Relaxed structures from a DFT study of Te on Si's site at the single Shockley stacking fault (4,2) on (0001) in SiC (P63mc)

They can include metastable forms and reference structures, such as a clean host or a free molecule. Learned potentials proposed many of the starting structures, and made any amorphous part.

A guest at one site (C144Si143Te), relaxed in r2SCAN:
288
Lattice="9.2357 -5.3322 0 0 10.6644 0 -1.5393 -0.8887 30.214" pbc="T T T"
Si 4.62 -2.668 -0.002
Si 7.694 -2.675 0.009
Si 6.181 -0.011 -0.002
Si 1.544 2.657 0.009
Si 4.618 2.664 -0.002
Si 3.057 5.322 -0.002
Te 0.002 10.316 0.098
C 4.622 -2.656 1.898
C 7.699 -2.652 1.909
C 3.083 0.01 1.891
C 6.162 0.013 1.899
C 1.54 2.68 1.909
C 4.616 2.676 1.898
C 7.689 2.692 1.898
C 0.001 5.349 1.892
C 3.076 5.345 1.899
C 6.155 5.342 1.891
C 1.55 8.024 1.898
C 0.001 0.068 2.163
Si 6.158 -3.544 2.528
Si 4.626 -0.88 2.525
Si 7.699 -0.868 2.527
Si 3.08 1.789 2.528
Si 6.154 1.79 2.527
Si 1.539 4.464 2.527
Si 4.613 4.452 2.525
Si 0.001 7.132 2.515
Si 3.085 7.122 2.527
Si 1.577 -0.883 2.597
Si 0.001 1.853 2.6
Si 7.662 4.45 2.597
C 6.16 -3.542 4.418
C 4.622 -0.876 4.417
C 7.7 -0.869 4.419
C 3.079 1.79 4.418
C 6.155 1.792 4.42
C 1.539 4.463 4.419
C 4.617 4.456 4.417
C 0.001 7.129 4.411
C 3.084 7.124 4.42
C 1.556 -0.877 4.462
C 0.002 1.821 4.472
C 7.683 4.455 4.462
Si 6.162 -1.763 5.045
Si 4.618 0.901 5.046
Si 7.697 0.907 5.044
Si 3.077 3.57 5.045
Si 1.542 6.239 5.044
Si 4.62 6.233 5.046
Si 7.696 -4.42 5.066
Si 3.093 -1.769 5.064
Si 1.543 0.912 5.066
Si 0.002 3.589 5.072
Si 6.146 3.563 5.064
Si 0.001 8.898 5.061
C 7.696 -4.428 6.947
C 3.086 -1.767 6.945
C 6.16 -1.765 6.933
C 1.542 0.904 6.947
C 4.618 0.9 6.934
C 7.698 0.904 6.933
C 3.078 3.567 6.933
C 6.152 3.565 6.945
C 1.541 6.236 6.933
C 4.62 6.232 6.934
C 0.001 8.899 6.943
C 0.001 3.58 6.952
Si 4.624 -2.656 7.57
Si 7.699 -2.649 7.572
Si 0.001 0.013 7.572
Si 3.082 0.012 7.571
Si 6.159 0.013 7.564
Si 1.54 2.683 7.572
Si 4.615 2.676 7.57
Si 7.695 2.678 7.57
Si 3.079 5.345 7.564
Si 6.157 5.344 7.571
Si 0.001 5.352 7.573
Si 1.543 8.01 7.57
C 4.622 -2.657 9.46
C 7.698 -2.655 9.462
C 0.002 0.01 9.461
C 3.081 0.009 9.461
C 6.159 0.01 9.457
C 1.541 2.677 9.462
C 4.617 2.675 9.46
C 7.697 2.676 9.46
C 0.002 5.346 9.462
C 3.08 5.342 9.457
C 6.158 5.342 9.461
C 1.542 8.008 9.46
Si 7.697 -4.434 10.084
Si 3.081 -1.769 10.083
Si 6.159 -1.767 10.084
Si 1.541 0.898 10.084
Si 4.62 0.897 10.084
Si 7.697 0.899 10.084
Si 0.001 3.567 10.084
Si 3.08 3.565 10.084
Si 6.157 3.564 10.083
Si 1.541 6.231 10.084
Si 4.619 6.23 10.084
Si 0.001 8.896 10.084
C 7.698 -4.437 11.969
C 3.08 -1.771 11.968
C 6.159 -1.771 11.969
C 1.541 0.895 11.969
C 4.62 0.895 11.969
C 7.697 0.895 11.969
C 0.001 3.562 11.969
C 3.08 3.562 11.969
C 6.158 3.561 11.968
C 1.541 6.227 11.969
C 4.619 6.227 11.969
C 0.001 8.893 11.968
Si 6.158 -3.549 12.594
Si 1.541 -0.883 12.594
Si 4.619 -0.883 12.595
Si 7.698 -0.883 12.595
Si 0.001 1.783 12.594
Si 3.08 1.783 12.594
Si 6.158 1.783 12.595
Si 1.541 4.45 12.595
Si 4.619 4.449 12.595
Si 7.698 4.449 12.594
Si 0.001 7.115 12.594
Si 3.08 7.115 12.595
C 6.159 -3.552 14.48
C 1.541 -0.886 14.48
C 4.619 -0.886 14.48
C 7.698 -0.886 14.48
C 0.001 1.78 14.48
C 3.08 1.78 14.48
C 6.159 1.78 14.48
C 1.541 4.446 14.48
C 4.619 4.446 14.48
C 7.698 4.446 14.48
C 0.001 7.112 14.48
C 3.08 7.112 14.48
Si 4.619 -2.664 15.105
Si 7.698 -2.664 15.105
Si 0.001 0.002 15.105
Si 3.08 0.002 15.105
Si 6.159 0.002 15.105
Si 1.541 2.668 15.105
Si 4.619 2.668 15.105
Si 7.698 2.668 15.105
Si 0.001 5.334 15.105
Si 3.08 5.334 15.105
Si 6.159 5.334 15.105
Si 1.541 8 15.105
C 4.619 -2.667 16.989
C 7.698 -2.667 16.989
C 0.001 -0.001 16.99
C 3.08 -0.001 16.99
C 6.159 -0.001 16.99
C 1.541 2.665 16.989
C 4.619 2.665 16.99
C 7.698 2.665 16.99
C 0.001 5.331 16.99
C 3.08 5.331 16.99
C 6.159 5.331 16.99
C 1.541 7.997 16.989
Si 7.698 -4.445 17.62
Si 3.08 -1.779 17.619
Si 6.159 -1.779 17.619
Si 1.541 0.887 17.62
Si 4.62 0.887 17.62
Si 7.698 0.887 17.62
Si 0.001 3.553 17.619
Si 3.08 3.553 17.619
Si 6.158 3.553 17.62
Si 1.54 6.219 17.62
Si 4.619 6.219 17.62
Si 0.002 8.885 17.62
C 7.698 -4.448 19.511
C 3.08 -1.783 19.509
C 6.159 -1.782 19.51
C 1.541 0.884 19.51
C 4.62 0.883 19.51
C 7.698 0.884 19.511
C 3.08 3.549 19.509
C 6.158 3.55 19.511
C 0.001 3.55 19.509
C 1.54 6.216 19.51
C 4.619 6.216 19.51
C 0.002 8.882 19.511
Si 4.62 -2.671 20.132
Si 7.698 -2.671 20.134
Si 0.002 -0.005 20.134
Si 3.08 -0.006 20.132
Si 6.159 -0.006 20.135
Si 1.54 2.661 20.132
Si 4.619 2.66 20.134
Si 7.698 2.661 20.134
Si 0.001 5.326 20.135
Si 3.08 5.326 20.132
Si 6.158 5.327 20.134
Si 1.541 7.992 20.134
C 4.621 -2.673 22.016
C 7.698 -2.673 22.018
C 0.002 -0.008 22.018
C 3.08 -0.01 22.016
C 6.159 -0.009 22.02
C 1.539 2.659 22.016
C 4.618 2.656 22.019
C 7.698 2.658 22.018
C 0.001 5.323 22.02
C 3.08 5.322 22.016
C 6.158 5.324 22.018
C 1.542 7.988 22.019
Si 6.159 -3.562 22.648
Si 1.542 -0.899 22.648
Si 0.001 1.77 22.648
Si 3.075 1.766 22.644
Si 6.159 1.767 22.649
Si 4.619 4.434 22.648
Si 7.698 4.435 22.648
Si 0.001 7.099 22.649
Si 3.086 7.098 22.644
Si 4.619 -0.898 22.651
Si 7.698 -0.898 22.654
Si 1.541 4.435 22.651
C 6.16 -3.563 24.538
C 1.541 -0.905 24.538
C 4.618 -0.9 24.544
C 7.698 -0.9 24.547
C 0 1.769 24.538
C 3.067 1.759 24.53
C 6.158 1.764 24.54
C 1.542 4.432 24.544
C 4.619 4.428 24.538
C 7.698 4.433 24.539
C 0.002 7.096 24.54
C 3.093 7.091 24.53
Si 4.605 2.641 25.145
Si 1.555 7.973 25.145
Si 4.623 -2.678 25.168
Si 7.698 -2.678 25.17
Si 0.002 -0.007 25.156
Si 3.076 -0.014 25.167
Si 6.157 -0.012 25.171
Si 1.537 2.654 25.168
Si 7.698 2.655 25.162
Si 0.003 5.321 25.171
Si 3.084 5.318 25.167
Si 6.158 5.325 25.156
C 0.006 -0.006 27.041
C 4.589 2.629 27.015
C 6.154 5.326 27.041
C 1.571 7.961 27.015
C 4.627 -2.679 27.057
C 7.698 -2.683 27.061
C 3.075 -0.018 27.058
C 6.158 -0.013 27.059
C 1.534 2.653 27.057
C 7.698 2.664 27.058
C 0.003 5.319 27.059
C 3.086 5.314 27.058
Si 6.105 3.542 27.602
Si 0.056 8.875 27.602
Si 7.698 -4.467 27.674
Si 3.088 -1.795 27.683
Si 6.164 -1.79 27.69
Si 1.541 0.876 27.687
Si 4.613 0.869 27.682
Si 7.698 0.876 27.682
Si -0.003 3.542 27.69
Si 3.073 3.537 27.683
Si 1.547 6.201 27.682
Si 4.619 6.208 27.687
C 0.27 -1.831 29.426
C 5.89 3.501 29.427
C 7.698 -4.442 29.573
C 3.131 -1.791 29.579
C 6.172 -1.79 29.582
C 1.546 0.891 29.582
C 4.61 0.867 29.578
C 7.698 0.885 29.563
C -0.011 3.542 29.582
C 3.028 3.541 29.579
C 1.55 6.199 29.578
C 4.614 6.224 29.582
Si 1.631 -0.874 30.195
Si 6.151 1.77 30.206
Si -1.538 4.441 30.203
Si 4.529 4.458 30.195
Si 0.009 7.102 30.206

A guest at one site (C144Si143Te), relaxed in r2SCAN:
288
Lattice="9.2357 -5.3322 0 0 10.6644 0 -1.5393 -0.8887 30.214" pbc="T T T"
Si 7.659 -2.59 0.022
Si 3.163 -0.007 0.022
Si 7.65 2.595 0.022
Si 1.576 2.742 0.022
Si 4.614 2.663 0
Si 0 5.335 0
Si 6.073 5.326 0.022
Si 1.587 7.927 0.022
Si 4.621 7.995 0
C 4.616 -2.666 1.899
C 7.687 -2.658 1.905
C 0.001 -0.001 1.91
C 3.091 0.003 1.905
C 6.157 -0.001 1.897
C 1.549 2.674 1.905
C 4.621 2.667 1.899
C 7.694 2.653 1.905
C 0 5.329 1.899
C 3.079 5.331 1.897
C 6.146 5.335 1.905
C 1.542 7.985 1.905
Si 6.152 -3.552 2.53
Si 1.551 -0.896 2.513
Si 4.625 -0.891 2.53
Si 7.695 -0.883 2.53
Si 0 1.79 2.513
Si 3.085 1.78 2.53
Si 6.153 1.772 2.53
Si 1.541 4.449 2.53
Si 4.612 4.441 2.53
Si 7.686 4.436 2.513
Si 0 7.102 2.53
Si 3.084 7.104 2.53
C 6.156 -3.555 4.415
C 1.54 -0.89 4.405
C 4.62 -0.89 4.416
C 7.696 -0.888 4.416
C 0 1.777 4.405
C 3.08 1.777 4.415
C 6.156 1.775 4.416
C 1.54 4.445 4.416
C 4.616 4.442 4.416
C 7.696 4.443 4.405
C 0 7.108 4.415
C 3.08 7.108 4.416
Si 7.697 -4.444 5.035
Si 3.08 -1.779 5.039
Si 6.158 -1.778 5.043
Si 1.54 0.888 5.035
Si 4.618 0.887 5.043
Si 7.696 0.888 5.043
Si 0 3.555 5.039
Si 3.078 3.554 5.043
Si 6.157 3.554 5.039
Si 1.54 6.221 5.043
Si 4.618 6.219 5.043
Si 0 8.886 5.035
C 7.697 -4.445 6.923
C 3.078 -1.778 6.926
C 6.158 -1.778 6.928
C 1.539 0.888 6.923
C 4.618 0.888 6.928
C 7.697 0.888 6.928
C 0 3.553 6.926
C 3.079 3.554 6.928
C 6.158 3.554 6.926
C 1.54 6.22 6.928
C 4.618 6.22 6.928
C 0 8.887 6.923
Si 4.618 -2.667 7.559
Si 7.697 -2.668 7.558
Si 0 -0.001 7.556
Si 3.078 -0.001 7.558
Si 6.158 -0.001 7.56
Si 1.539 2.665 7.558
Si 4.619 2.666 7.559
Si 7.697 2.666 7.558
Si 0 5.331 7.559
Si 3.079 5.331 7.56
Si 6.158 5.332 7.558
Si 1.539 7.998 7.558
C 0 -0.001 9.449
C 3.079 -0.001 9.45
C 1.54 2.665 9.45
C 7.697 2.666 9.45
C 6.158 5.332 9.45
C 4.618 -2.667 9.451
C 7.697 -2.667 9.45
C 6.158 -0.001 9.451
C 4.619 2.666 9.451
C 0 5.331 9.451
C 3.079 5.331 9.451
C 1.539 7.998 9.45
Si 7.697 -4.444 10.076
Si 3.079 -1.778 10.076
Si 6.158 -1.778 10.076
Si 1.539 0.888 10.076
Si 4.618 0.888 10.076
Si 7.697 0.888 10.076
Si 0 3.554 10.076
Si 3.079 3.554 10.076
Si 6.158 3.554 10.076
Si 1.54 6.22 10.076
Si 4.618 6.22 10.076
Si 0 8.887 10.076
C 7.697 -4.444 11.962
C 3.079 -1.778 11.962
C 6.158 -1.778 11.962
C 1.54 0.888 11.962
C 4.618 0.888 11.962
C 7.697 0.888 11.962
C 0 3.554 11.962
C 3.079 3.554 11.962
C 6.158 3.554 11.962
C 1.54 6.22 11.962
C 4.618 6.22 11.962
C 0 8.886 11.962
Si 6.158 -3.556 12.59
Si 1.54 -0.889 12.59
Si 4.618 -0.89 12.59
Si 7.697 -0.889 12.59
Si 0 1.777 12.59
Si 3.079 1.777 12.59
Si 6.157 1.777 12.59
Si 1.54 4.443 12.59
Si 4.618 4.443 12.59
Si 7.697 4.443 12.59
Si 0 7.109 12.59
Si 3.079 7.109 12.59
C 6.158 -3.556 14.477
C 1.54 -0.889 14.477
C 4.618 -0.889 14.477
C 7.697 -0.889 14.477
C 0 1.777 14.477
C 3.079 1.777 14.477
C 6.158 1.777 14.477
C 1.54 4.443 14.477
C 4.618 4.443 14.477
C 7.697 4.443 14.477
C 0 7.109 14.477
C 3.079 7.109 14.477
Si 4.618 -2.667 15.104
Si 7.697 -2.667 15.104
Si 0 -0.001 15.104
Si 3.079 -0.001 15.104
Si 6.158 -0.001 15.104
Si 1.54 2.665 15.104
Si 4.618 2.665 15.104
Si 7.697 2.665 15.104
Si 0 5.332 15.104
Si 3.079 5.331 15.104
Si 6.158 5.331 15.104
Si 1.54 7.998 15.104
C 4.618 -2.667 16.99
C 7.697 -2.667 16.99
C 0 -0.001 16.99
C 3.079 -0.001 16.99
C 6.158 -0.001 16.99
C 1.54 2.665 16.99
C 4.618 2.665 16.99
C 7.697 2.665 16.99
C 0 5.332 16.99
C 3.079 5.331 16.99
C 6.158 5.331 16.99
C 1.54 7.998 16.99
Si 7.697 -4.444 17.622
Si 3.079 -1.778 17.622
Si 6.158 -1.778 17.622
Si 1.539 0.888 17.622
Si 4.618 0.888 17.622
Si 7.697 0.888 17.622
Si 0 3.554 17.622
Si 3.079 3.554 17.622
Si 6.158 3.554 17.622
Si 1.54 6.22 17.622
Si 4.618 6.22 17.622
Si 0 8.886 17.622
C 7.697 -4.444 19.515
C 3.079 -1.778 19.514
C 6.158 -1.778 19.514
C 1.539 0.888 19.515
C 4.618 0.888 19.514
C 7.697 0.888 19.515
C 0 3.554 19.514
C 3.079 3.554 19.514
C 6.157 3.554 19.515
C 1.54 6.22 19.514
C 4.619 6.22 19.515
C 0.001 8.886 19.515
Si 4.619 -2.667 20.139
Si 7.697 -2.666 20.139
Si 0 -0.001 20.14
Si 3.079 -0.001 20.139
Si 6.157 0 20.139
Si 1.539 2.666 20.139
Si 4.618 2.665 20.139
Si 7.697 2.666 20.14
Si 0.001 5.332 20.139
Si 3.079 5.331 20.139
Si 6.158 5.331 20.14
Si 1.54 7.997 20.139
C 4.62 -2.667 22.025
C 7.697 -2.665 22.025
C 0 -0.001 22.027
C 3.079 -0.002 22.025
C 6.157 0 22.025
C 1.538 2.666 22.025
C 4.617 2.665 22.025
C 7.697 2.666 22.027
C 0.001 5.332 22.025
C 3.079 5.33 22.025
C 6.158 5.331 22.027
C 1.541 7.997 22.025
Si 6.159 -3.555 22.658
Si 1.54 -0.89 22.658
Si 4.618 -0.889 22.658
Si 7.697 -0.887 22.655
Si 0 1.777 22.658
Si 3.077 1.775 22.655
Si 6.157 1.777 22.658
Si 1.54 4.443 22.659
Si 4.618 4.442 22.658
Si 7.697 4.443 22.664
Si 0.001 7.11 22.658
Si 3.082 7.107 22.655
C 6.16 -3.554 24.55
C 1.54 -0.893 24.55
C 7.697 -0.882 24.545
C -0.002 1.778 24.55
C 3.073 1.773 24.545
C 6.155 1.778 24.55
C 4.618 4.44 24.55
C 0.003 7.11 24.55
C 3.085 7.105 24.545
C 4.618 -0.889 24.552
C 1.54 4.443 24.552
C 7.697 4.443 24.56
Si 4.621 -2.669 25.176
Si 7.697 -2.657 25.169
Si 0.005 0.002 25.179
Si 3.076 -0.003 25.176
Si 6.158 0.003 25.176
Si 1.537 2.664 25.176
Si 4.61 2.661 25.169
Si 7.697 2.66 25.179
Si 0 5.335 25.176
Si 3.082 5.33 25.176
Si 6.153 5.334 25.179
Si 1.548 7.993 25.169
C 7.697 -2.648 27.049
C 4.602 2.656 27.048
C 1.556 7.988 27.049
C 4.623 -2.667 27.065
C 0.013 0.007 27.072
C 3.076 -0.005 27.065
C 6.155 0.004 27.065
C 1.535 2.665 27.065
C 7.697 2.651 27.072
C 0.003 5.336 27.065
C 3.081 5.327 27.065
C 6.145 5.339 27.072
Si 7.697 -4.429 27.671
Si 3.088 -1.782 27.687
Si 6.156 -1.769 27.687
Si 1.544 0.891 27.69
Si 4.611 0.882 27.687
Si 7.697 0.883 27.69
Si 6.144 3.546 27.67
Si 0.002 3.563 27.687
Si 3.07 3.55 27.687
Si 1.547 6.214 27.687
Si 4.614 6.223 27.69
Si 0.013 8.879 27.671
C 7.696 -4.148 29.572
C 3.12 -1.79 29.578
C 6.147 -1.737 29.578
C 1.53 0.882 29.59
C 4.588 0.859 29.578
C 7.697 0.898 29.59
C 5.903 3.407 29.571
C 3.039 3.542 29.578
C 0.011 3.595 29.578
C 1.57 6.19 29.578
C 4.627 6.215 29.59
C 0.256 8.737 29.572
Te 7.697 4.443 29.862
Si 4.618 -0.889 30.208
Si 1.54 4.443 30.208
